Relaxed structures from a DFT study of the reaction BH3(g) → BH2* + H* (dissociative adsorption) at the two atoms of one dimer (bare Si and bare Si) on clean Si(001)-2×1, with one As atom in the nearest like top site that isn't bonded to the site

They can include metastable forms and reference structures, such as a clean host or a free molecule. Learned potentials proposed many of the starting structures, and made any amorphous part.

A slab (AsBH35Si111, net moment 1 μB), relaxed in r2SCAN+rVV10 with the first 64 atoms held:
148
Lattice="15.3748 0 0 0 15.3748 0 0 0 25" pbc="T T F"
H 1.922 0.789 6
H 5.766 0.789 6
H 9.609 0.789 6
H 13.453 0.789 6
H 1.922 3.055 6
H 5.766 3.055 6
H 9.609 3.055 6
H 13.453 3.055 6
H 1.922 4.633 6
H 5.766 4.633 6
H 9.609 4.633 6
H 13.453 4.633 6
H 1.922 6.899 6
H 5.766 6.899 6
H 9.609 6.899 6
H 13.453 6.899 6
H 1.922 8.476 6
H 5.766 8.476 6
H 9.609 8.476 6
H 13.453 8.476 6
H 1.922 10.742 6
H 5.766 10.742 6
H 9.609 10.742 6
H 13.453 10.742 6
H 1.922 12.32 6
H 5.766 12.32 6
H 9.609 12.32 6
H 13.453 12.32 6
H 1.922 14.586 6
H 5.766 14.586 6
H 9.609 14.586 6
H 13.453 14.586 6
Si 1.922 1.922 6.968
Si 5.766 1.922 6.968
Si 9.609 1.922 6.968
Si 13.453 1.922 6.968
Si 1.922 5.766 6.968
Si 5.766 5.766 6.968
Si 9.609 5.766 6.968
Si 13.453 5.766 6.968
Si 1.922 9.609 6.968
Si 5.766 9.609 6.968
Si 9.609 9.609 6.968
Si 13.453 9.609 6.968
Si 1.922 13.453 6.968
Si 5.766 13.453 6.968
Si 9.609 13.453 6.968
Si 13.453 13.453 6.968
Si 0 1.922 8.327
Si 3.844 1.922 8.327
Si 7.687 1.922 8.327
Si 11.531 1.922 8.327
Si 0 5.766 8.327
Si 3.844 5.766 8.327
Si 7.687 5.766 8.327
Si 11.531 5.766 8.327
Si 0 9.609 8.327
Si 3.844 9.609 8.327
Si 7.687 9.609 8.327
Si 11.531 9.609 8.327
Si 0 13.453 8.327
Si 3.844 13.453 8.327
Si 7.687 13.453 8.327
Si 11.531 13.453 8.327
Si 3.867 0.001 9.69
Si 7.63 0.001 9.688
Si 15.314 -0.001 9.681
Si 3.903 3.843 9.678
Si 7.662 3.841 9.676
Si 11.595 3.843 9.673
Si 15.36 3.843 9.685
Si 3.868 7.686 9.69
Si 7.638 7.686 9.69
Si 11.548 7.688 9.687
Si 15.312 7.688 9.684
Si 3.902 11.532 9.679
Si 7.665 11.535 9.679
Si 11.59 11.532 9.683
Si 15.353 11.531 9.688
Si 11.545 15.373 9.687
Si 1.894 0 10.94
Si 1.954 3.843 10.942
Si 9.635 3.841 10.914
Si 1.894 7.687 10.94
Si 1.949 11.531 10.94
Si 9.629 11.538 10.934
Si 9.583 0 10.957
Si 9.591 7.686 10.962
Si 5.785 3.839 11.133
Si 13.477 3.844 11.135
Si 13.424 7.693 11.144
Si 5.788 11.537 11.134
Si 13.474 11.53 11.147
Si 13.426 15.368 11.137
Si 5.747 0.007 11.153
Si 5.752 7.681 11.15
Si 9.585 1.939 12.249
Si 9.605 5.738 12.245
Si 1.925 1.92 12.269
Si 1.925 5.766 12.269
Si 1.918 9.609 12.268
Si 9.623 9.629 12.258
Si 9.607 13.448 12.282
Si 1.92 13.453 12.267
Si 13.466 1.92 12.537
Si 13.46 5.761 12.543
Si 5.757 9.618 12.54
Si 5.779 1.933 12.564
Si 5.775 5.748 12.553
Si 13.44 9.613 12.565
Si 5.764 13.452 12.553
Si 13.448 13.453 12.557
Si 0.11 1.81 13.805
Si 7.834 1.91 13.784
Si 11.42 1.948 13.757
Si 3.742 2.032 13.805
Si 3.743 5.656 13.804
Si 7.835 5.703 13.761
Si 11.408 5.719 13.757
Si 0.109 5.873 13.803
Si 0.102 9.501 13.804
Si 7.792 9.58 13.776
Si 3.734 9.721 13.803
Si 11.393 9.733 13.8
Si 3.734 13.347 13.803
Si 11.423 13.331 13.823
Si 0.106 13.558 13.804
Si 7.785 13.571 13.819
Si 2.855 0.003 14.539
Si 0.988 3.842 14.538
Si 2.859 7.687 14.535
Si 0.99 11.529 14.538
Si 10.493 15.339 14.539
Si 8.714 11.57 14.574
Si 10.693 7.709 14.75
Si 10.67 3.831 14.945
Si 8.348 7.647 14.989
Si 8.279 0.053 15.213
As 8.253 3.824 15.214
Si 3.21 3.844 15.261
Si 0.633 7.687 15.261
Si 3.214 11.534 15.264
Si 10.933 11.529 15.294
Si 0.629 15.371 15.266
H 10.878 7.679 16.345
B 9.494 7.656 16.672
H 9.506 6.603 17.243
H 9.48 8.684 17.284

A slab (AsBH35Si111, net moment 1 μB), relaxed in r2SCAN+rVV10 with the first 64 atoms held:
148
Lattice="15.3748 0 0 0 15.3748 0 0 0 25" pbc="T T F"
H 1.922 0.789 6
H 5.766 0.789 6
H 9.609 0.789 6
H 13.453 0.789 6
H 1.922 3.055 6
H 5.766 3.055 6
H 9.609 3.055 6
H 13.453 3.055 6
H 1.922 4.633 6
H 5.766 4.633 6
H 9.609 4.633 6
H 13.453 4.633 6
H 1.922 6.899 6
H 5.766 6.899 6
H 9.609 6.899 6
H 13.453 6.899 6
H 1.922 8.476 6
H 5.766 8.476 6
H 9.609 8.476 6
H 13.453 8.476 6
H 1.922 10.742 6
H 5.766 10.742 6
H 9.609 10.742 6
H 13.453 10.742 6
H 1.922 12.32 6
H 5.766 12.32 6
H 9.609 12.32 6
H 13.453 12.32 6
H 1.922 14.586 6
H 5.766 14.586 6
H 9.609 14.586 6
H 13.453 14.586 6
Si 1.922 1.922 6.968
Si 5.766 1.922 6.968
Si 9.609 1.922 6.968
Si 13.453 1.922 6.968
Si 1.922 5.766 6.968
Si 5.766 5.766 6.968
Si 9.609 5.766 6.968
Si 13.453 5.766 6.968
Si 1.922 9.609 6.968
Si 5.766 9.609 6.968
Si 9.609 9.609 6.968
Si 13.453 9.609 6.968
Si 1.922 13.453 6.968
Si 5.766 13.453 6.968
Si 9.609 13.453 6.968
Si 13.453 13.453 6.968
Si 0 1.922 8.327
Si 3.844 1.922 8.327
Si 7.687 1.922 8.327
Si 11.531 1.922 8.327
Si 0 5.766 8.327
Si 3.844 5.766 8.327
Si 7.687 5.766 8.327
Si 11.531 5.766 8.327
Si 0 9.609 8.327
Si 3.844 9.609 8.327
Si 7.687 9.609 8.327
Si 11.531 9.609 8.327
Si 0 13.453 8.327
Si 3.844 13.453 8.327
Si 7.687 13.453 8.327
Si 11.531 13.453 8.327
Si 3.868 0.001 9.691
Si 7.63 0.001 9.687
Si 15.315 -0.001 9.68
Si 3.901 3.842 9.676
Si 7.661 3.842 9.675
Si 11.595 3.843 9.674
Si 15.357 3.844 9.686
Si 3.869 7.686 9.691
Si 7.643 7.686 9.69
Si 11.553 7.688 9.687
Si 15.313 7.688 9.683
Si 3.9 11.533 9.678
Si 7.666 11.535 9.679
Si 11.588 11.532 9.684
Si 15.35 11.531 9.688
Si 11.544 15.373 9.687
Si 1.894 0 10.94
Si 1.952 3.844 10.941
Si 9.634 3.838 10.914
Si 1.895 7.688 10.941
Si 1.948 11.531 10.939
Si 9.628 11.536 10.939
Si 9.582 0 10.957
Si 9.597 7.684 10.962
Si 5.782 3.836 11.13
Si 13.475 3.847 11.138
Si 5.756 7.681 11.147
Si 13.429 7.693 11.146
Si 5.786 11.541 11.13
Si 13.472 11.527 11.149
Si 13.428 15.369 11.135
Si 5.748 0.008 11.154
Si 9.587 1.938 12.249
Si 9.629 5.734 12.245
Si 1.926 1.921 12.268
Si 1.924 5.766 12.269
Si 1.918 9.61 12.268
Si 9.646 9.623 12.26
Si 9.608 13.45 12.284
Si 1.921 13.453 12.266
Si 13.468 1.919 12.533
Si 5.767 5.746 12.547
Si 13.451 5.763 12.549
Si 5.747 9.621 12.532
Si 5.781 1.935 12.567
Si 13.434 9.611 12.569
Si 5.765 13.452 12.555
Si 13.45 13.454 12.554
Si 7.833 5.658 13.741
Si 0.11 1.812 13.804
Si 7.837 1.914 13.786
Si 11.425 1.949 13.755
Si 3.743 2.033 13.805
Si 3.74 5.654 13.804
Si 11.407 5.766 13.779
Si 0.106 5.874 13.802
Si 0.101 9.501 13.803
Si 7.789 9.629 13.754
Si 3.732 9.723 13.804
Si 11.394 9.684 13.818
Si 3.735 13.347 13.803
Si 11.427 13.34 13.821
Si 0.106 13.558 13.803
Si 7.786 13.579 13.824
Si 2.856 0.004 14.537
Si 0.988 3.844 14.537
Si 2.858 7.687 14.533
Si 0.99 11.528 14.538
Si 10.496 15.345 14.541
Si 8.747 11.593 14.573
Si 8.561 7.654 14.746
Si 10.701 3.843 14.933
Si 10.898 7.706 14.99
Si 8.281 0.059 15.216
As 8.28 3.82 15.226
Si 3.21 3.843 15.264
Si 0.635 7.687 15.261
Si 3.214 11.535 15.267
Si 10.958 11.522 15.273
Si 0.631 15.372 15.262
H 8.35 7.66 16.336
B 9.741 7.649 16.668
H 9.733 6.589 17.226
H 9.722 8.668 17.295
